Relaxed crystal structures

CeCoSb2 (P4/nmm), relaxed in r2SCAN:
{"group": "P4/nmm", "origin": 2, "cell": {"a": 4.391, "c": 9.708}, "sites": [["Ce", "2c", 0.25, 0.25, 0.2362], ["Co", "2a", 0.75, 0.25, 0], ["Sb", "2b", 0.75, 0.25, 0.5], ["Sb", "2c", 0.25, 0.25, 0.8653]]}

CoNiGa2 (P4/mmm), relaxed in r2SCAN:
{"group": "P4/mmm", "cell": {"a": 2.894, "c": 5.647}, "sites": [["Co", "1a", 0, 0, 0], ["Ni", "1b", 0, 0, 0.5], ["Ga", "2h", 0.5, 0.5, 0.2457]]}

PuCoSi2 (P21/m), relaxed in r2SCAN:
{"group": "P2_1/m", "cell": {"a": 4.284, "b": 3.953, "c": 7.821, "beta": 102.55}, "sites": [["Pu", "2e", 0.0859, 0.25, 0.193], ["Co", "2e", 0.3819, 0.25, 0.6041], ["Si", "2e", 0.4541, 0.25, 0.9031], ["Si", "2e", 0.8316, 0.25, 0.5093]]}

PuCoSi2 (P21/m), relaxed in r2SCAN:
{"group": "P2_1/m", "cell": {"a": 4.081, "b": 3.984, "c": 8.239, "beta": 103.91}, "sites": [["Pu", "2e", 0.1164, 0.25, 0.2124], ["Co", "2e", 0.3545, 0.25, 0.6351], ["Si", "2e", 0.437, 0.25, 0.9126], ["Si", "2e", 0.788, 0.25, 0.5009]]}

TiCoNi2 (Amm2), relaxed in r2SCAN:
{"group": "Amm2", "cell": {"a": 8.263, "b": 5.034, "c": 8.803}, "sites": [["Ti", "2a", 0, 0, 0], ["Ti", "2b", 0.5, 0, 0.3292], ["Ti", "4c", 0.2482, 0, 0.6651], ["Co", "2a", 0, 0, 0.4942], ["Co", "2b", 0.5, 0, 0.8364], ["Co", "4d", 0, 0.2389, 0.254], ["Ni", "4c", 0.251, 0, 0.1647], ["Ni", "4e", 0.5, 0.2419, 0.0771], ["Ni", "8f", 0.2505, 0.2494, 0.9148]]}

CoNiGa2 (Fm-3m), relaxed in r2SCAN:
{"group": "Fm-3m", "cell": {"a": 5.759}, "sites": [["Co", "4a", 0, 0, 0], ["Ni", "4b", 0.5, 0.5, 0.5], ["Ga", "8c", 0.25, 0.25, 0.25]]}
